Relaxed structures: amorphous C95Si5 at 3.218 g/cm³

A learned potential made each cell by melting and quenching, and DFT then relaxed it at 0 K.

A cell of the glass, at a fixed density (C95Si5), relaxed in r2SCAN+rVV10:
100
Lattice="8.7121 0 0 0 8.7121 0 0 0 8.7121" pbc="T T T"
C 8.483 3.847 0.003
C 2.347 7.107 0.029
C 0.974 1.677 0.213
C 3.829 1.368 0.294
C 2.985 4.521 0.304
C 8.503 5.172 0.255
Si 7.704 7.873 0.299
C 6.121 6.14 0.356
C 2.198 1.014 0.646
C 4.875 0.389 0.706
C 0.424 2.955 0.942
C 2.321 5.795 0.898
C 5.362 5.041 1.087
C 2.052 8.248 1.091
C 0.89 5.432 1.33
C 6.143 3.698 1.362
C 3.068 1.921 1.45
C 3.147 3.457 1.53
C 6.654 7.044 1.601
C 0.504 7.921 1.561
C 4.534 8.257 1.688
C 0.927 4.045 2.036
Si 8.27 1.679 2.126
C 3.127 6.291 2.146
C 3.149 7.926 2.104
C 0.416 6.555 2.198
C 4.496 5.581 2.349
C 7.643 6.221 2.462
C 5.575 7.638 2.525
C 2.199 3.724 2.678
Si 4.643 3.794 2.684
Si 7.226 4.396 2.708
C 0.11 0.024 2.834
C 3.042 1.509 2.976
Si 6.136 1.722 3.128
C 1.911 2.423 3.286
C 0.096 3.827 3.344
C 2.825 0.023 3.388
C 5.055 6.498 3.409
C 4.275 2.217 3.527
C 2.523 6.168 3.529
C 6.117 8.645 3.519
C 1.175 6.858 3.612
C 0.547 2.405 3.667
C 1.31 8.405 3.764
C 7.532 6.63 3.883
C 7.505 8.185 3.923
C 2.255 4.738 3.973
C 6.167 4.506 4.189
C 3.772 6.735 4.34
C 6.219 6.013 4.385
C 0.697 4.703 4.455
C 0.171 6.167 4.538
C 3.729 8.209 4.634
C 5.241 0.013 4.821
C 0.249 1.703 4.993
C 6.522 2.241 5.033
C 4.26 2.344 4.953
C 1.008 0.336 5.121
C 3.268 4.605 5.073
C 3.874 5.76 5.437
C 5.247 1.498 5.501
C 6.451 3.744 5.464
C 7.466 8.634 5.463
C 7.616 1.454 5.663
C 3.863 3.471 5.773
C 2.166 0.755 5.933
C 0.944 2.662 5.862
C 0.555 4.08 5.878
C 6.171 6.412 5.889
C 6.101 8.014 5.928
C 0.034 6.592 5.975
C 3.206 8.607 6.004
C 0.005 8.124 6.05
C 5.189 4.072 6.439
C 7.673 4.276 6.379
C 1.983 2.059 6.457
C 4.983 5.657 6.472
C 7.465 5.861 6.643
C 1.464 4.818 6.91
C 1.11 6.211 6.891
C 5.231 1.409 6.99
C 3.005 2.896 7.046
C 3.995 8.139 7.132
C 5.402 8.591 7.169
C 7.751 1.821 7.252
C 0.372 8.41 7.478
C 7.63 3.365 7.653
C 2.348 4.094 7.711
C 1.328 7.274 7.716
C 4.158 2.259 7.795
C 0.195 1.072 7.932
C 5.041 3.574 7.907
C 6.417 1.622 7.957
C 4.735 6.09 8.002
C 3.673 7.169 8.033
C 7.483 6.097 8.253
C 6.124 0.255 8.558
C 6.296 3.09 8.562
C 4.42 4.764 8.673

A cell of the glass, at a fixed density (C95Si5), relaxed in r2SCAN+rVV10:
100
Lattice="8.7121 0 0 0 8.7121 0 0 0 8.7121" pbc="T T T"
C 2.652 5.009 0.041
C 0.933 2.505 0.158
C 7.628 4.079 0.223
C 5.008 8.18 0.243
C 2.485 2.556 0.27
C 6.904 6.544 0.32
C 6.759 1.618 0.352
C 1.125 5.045 0.41
C 0.152 0.18 0.608
C 5.292 1.91 0.594
C 4.081 7.046 0.584
C 4.405 0.713 0.913
C 0.642 7.452 0.883
C 7.294 0.318 0.998
C 7.496 2.773 1.024
C 4.857 4.454 1.017
C 6.36 7.789 0.982
C 7.326 5.326 1.132
C 3.371 4.589 1.3
C 0.186 2.395 1.461
C 5.237 3.052 1.583
C 2.946 3.167 1.763
C 0.851 4.887 1.942
C 3.88 6.855 1.901
C 0.376 0.968 1.953
C 6.579 3.138 2.059
C 8.298 5.578 2.243
C 8.632 7.013 2.218
C 4.281 0.426 2.377
Si 5.788 5.487 2.423
C 3.231 5.604 2.397
C 1.36 7.202 2.403
C 0.622 3.436 2.491
C 6.166 7.356 2.477
C 7.721 0.512 2.582
C 4.216 2.815 2.641
C 1.947 2.991 2.803
C 1.811 5.754 2.812
C 4.629 7.775 2.847
Si 1.707 0.236 3.121
C 7.656 7.778 3.055
C 4.33 1.451 3.245
C 6.907 2.859 3.396
C 4.205 5.264 3.462
C 7.012 1.361 3.586
C 8.288 3.531 3.664
C 4.416 3.819 3.795
C 7.95 5.022 3.807
C 2.105 2.23 3.919
C 6.517 5.044 4.131
C 5.98 3.633 4.286
C 4.205 7.556 4.273
C 1.568 5.472 4.368
C 8.323 7.351 4.592
C 4.003 6.183 4.675
C 6.584 0.881 4.777
C 4.252 1.245 4.764
C 0.107 5.78 4.804
C 1.079 2.197 4.897
C 8.656 2.849 4.913
C 3.127 2.187 5.049
C 3.62 3.608 5.053
C 3.997 8.549 5.167
C 2.613 5.924 5.342
C 2.411 4.458 5.395
Si 1.214 8.347 5.377
C 5.513 1.59 5.564
C 5.803 3.069 5.692
Si 5.628 5.709 5.692
Si 7.409 8.353 5.815
C 1.959 2.117 6.086
C 4.648 3.891 6.115
C 8.22 2.848 6.327
C 1.952 6.903 6.326
C 8.633 5.351 6.395
C 1.896 3.622 6.614
C 3.873 8.323 6.675
C 6.818 3.074 6.836
C 6.152 7.481 6.813
C 1.647 0.843 6.933
C 0.448 3.95 6.913
C 7.133 5.378 6.893
C 8.121 1.334 6.991
C 5.483 1.187 7.073
C 0.737 6.423 7.12
C 2.96 7.34 7.293
C 5.181 8.447 7.412
C 4.279 3.548 7.523
C 2.83 0.262 7.552
C 6.802 1.701 7.559
C 6.792 6.54 7.693
C 6.669 4.224 7.774
C 2.823 3.73 7.895
C 0.534 1.149 8.008
C 4.578 2.058 7.953
C 5.195 4.425 8.308
C 3.399 6.309 8.292
C 0.365 3.925 8.412
C 3.364 1.284 8.577
C 0.74 6.416 8.56

A cell of the glass, at a fixed density (C95Si5), relaxed in r2SCAN+rVV10:
100
Lattice="8.7121 0 0 0 8.7121 0 0 0 8.7121" pbc="T T T"
C 7.532 0.973 0.324
C 8.297 2.386 0.329
C 5.343 5.823 0.267
C 5.269 8.445 0.297
C 3.211 1.17 0.369
C 3.756 5.942 0.372
C 7.501 7.149 0.618
C 6.007 1.09 0.679
C 3.77 8.519 0.732
C 3.089 4.67 0.846
C 7.706 4.686 0.826
C 1.56 4.807 0.877
C 5.968 7.123 0.865
C 2 1.832 0.966
C 6.189 4.696 1.02
C 0.973 6.186 0.999
C 0.99 8.418 1.143
C 8.109 8.491 1.134
C 8.198 6.029 1.355
C 8.374 3.441 1.548
C 3.308 7.275 1.52
C 1.465 0.855 1.888
C 1.653 7.229 1.855
C 1.086 3.895 2.033
C 2.358 2.953 2.092
C 5.91 3.981 2.118
C 5.786 1.441 2.248
C 3.355 4.146 2.254
C 5.64 6.88 2.338
C 7.695 8.645 2.498
C 4.517 2.145 2.692
C 4.298 7.094 2.681
C 4.683 3.648 2.773
C 7.898 6.042 2.76
C 3.171 1.94 2.88
C 6.55 0.504 3.008
Si 7.282 2.903 2.953
C 2.435 0.762 3.134
C 0.901 1.056 3.208
C 6.677 6.417 3.229
C 1.295 4.779 3.341
C 2.75 4.879 3.439
C 1.031 7.283 3.365
C 0.043 8.496 3.455
C 0.335 5.938 3.631
C 0.258 2.122 3.996
C 3.998 7.481 4.016
C 3.016 8.588 4.229
C 4.91 4.113 4.317
C 6.619 0.451 4.422
C 1.866 7.681 4.547
C 6.31 4.595 4.619
C 3.671 5.008 4.648
C 8.019 0.064 4.745
C 6.554 6.06 4.669
Si 0.724 3.741 4.887
C 7.339 3.72 4.893
C 4.204 6.563 5.205
C 3.402 1.004 5.273
C 5.925 1.248 5.308
C 8.677 1.366 5.252
C 4.638 1.749 5.313
Si 8.262 5.968 5.427
C 4.575 3.211 5.552
C 5.642 6.675 5.663
C 8.364 7.771 5.742
C 2.005 6.899 5.755
C 1.102 8.09 5.785
C 2.315 1.621 5.89
C 3.277 3.929 5.875
C 1.295 5.629 6.025
C 1.144 0.817 6.168
C 2.069 3.033 6.188
Si 7.366 2.074 6.326
C 3.337 6.914 6.404
C 6.075 7.74 6.645
C 5.234 3.913 6.858
C 7.576 7.995 7.002
C 3.738 8.138 7.143
C 3.757 4.385 7.229
Si 5.915 5.556 7.188
C 7.689 5.613 7.269
C 1.606 5.66 7.471
C 5.1 8.239 7.495
C 7.856 0.656 7.581
C 0.7 0.783 7.645
C 3.199 5.817 7.573
C 1.751 3.219 7.748
C 6.084 3.107 7.817
C 7.599 3.157 7.868
C 8.068 6.906 7.936
C 8.204 4.5 8.092
C 1.056 4.47 8.182
C 0.907 6.828 8.245
C 2.89 8.602 8.209
C 3.217 3.52 8.319
C 1.416 8.3 8.39
C 1.017 2.069 8.5
C 5.367 2.145 8.528
C 4.005 2.254 8.566

A cell of the glass, at a fixed density (C95Si5), relaxed in r2SCAN+rVV10:
100
Lattice="8.7121 0 0 0 8.7121 0 0 0 8.7121" pbc="T T T"
C 6.698 7.689 0.017
C 3.896 0.214 0.065
C 0.272 0.489 0.172
C 3.68 2.747 0.282
C 6.469 0.368 0.425
C 7.661 2.752 0.365
C 5.823 6.787 0.488
C 6.094 3.012 0.692
C 3.908 4.184 0.712
C 0.21 5.652 0.823
C 5.456 4.386 0.915
C 2.412 6.805 1.148
C 1.151 0.562 1.42
C 3.676 0.302 1.477
C 1.229 3.184 1.465
C 1.362 5.846 1.505
C 3.41 1.886 1.617
C 2.325 8.287 1.727
C 8.439 2.862 1.759
C 7.984 5.324 1.831
C 4.999 6.892 1.777
C 3.598 6.243 1.929
C 6.34 0.17 2.003
C 1.9 1.928 1.952
C 3.311 4.718 2.005
C 5.909 2.523 2.172
C 1.8 4.569 2.184
C 7.312 6.428 2.22
C 4.899 8.343 2.255
C 5.555 4.684 2.434
C 0.035 0.179 2.552
C 4.395 2.527 2.606
C 7.87 4.013 2.585
C 7.464 7.913 2.584
C 6.696 1.421 2.738
C 8.183 1.617 2.698
C 5.969 6.055 2.766
C 6.46 3.693 2.959
C 4.246 4.058 2.984
C 2.181 8.168 3.22
C 1.362 4.729 3.606
Si 1.328 1.905 3.748
Si 3.372 6.625 3.728
C 4.616 8.181 3.726
C 0.964 8.573 3.711
C 8.636 4.416 3.867
C 4.263 2.086 4.064
C 6.454 6.233 4.224
C 7.042 7.644 4.166
C 3.261 8.644 4.2
C 1.86 5.881 4.276
C 3.009 1.445 4.45
C 6.13 3.485 4.403
Si 5.963 1.547 4.525
C 1.071 3.572 4.504
C 4.53 3.469 4.561
C 5.813 8.409 4.62
C 7.678 5.255 4.782
C 0.712 8.429 5.215
C 8.064 7.724 5.348
C 6.864 4.169 5.378
C 1.304 6.174 5.58
Si 4.784 6.513 5.636
C 3.176 7.933 5.58
C 8.427 6.199 5.73
C 0.964 1.092 5.763
C 2.569 1.466 5.896
C 1.448 3.684 5.997
C 1.761 7.548 6.001
C 4.05 3.583 6.059
C 5.76 8.088 6.169
C 5.995 1.701 6.365
C 8.657 1.802 6.396
C 3.653 5.025 6.381
C 2.015 5.059 6.433
C 3.51 0.379 6.518
C 2.686 2.829 6.504
C 7.258 8.291 6.523
C 0.204 3.141 6.704
C 6.363 4.134 6.683
C 5.073 0.569 6.809
C 7.403 1.141 6.934
C 5.364 3.003 6.93
C 7.9 6.028 7.205
C 6.616 5.249 7.44
C 1.807 7.767 7.597
C 7.767 7.471 7.693
C 1.596 5.423 7.77
C 2.987 8.7 7.814
C 2.5 2.818 8.048
C 8.708 3.592 8.098
C 0.171 5.221 8.138
Si 3.921 5.472 8.103
C 0.415 8.093 8.127
C 5.149 0.844 8.323
C 2.403 6.533 8.318
C 5.067 2.406 8.403
C 7.651 1.227 8.604
C 5.777 5.489 8.608
C 1.35 3.204 8.69
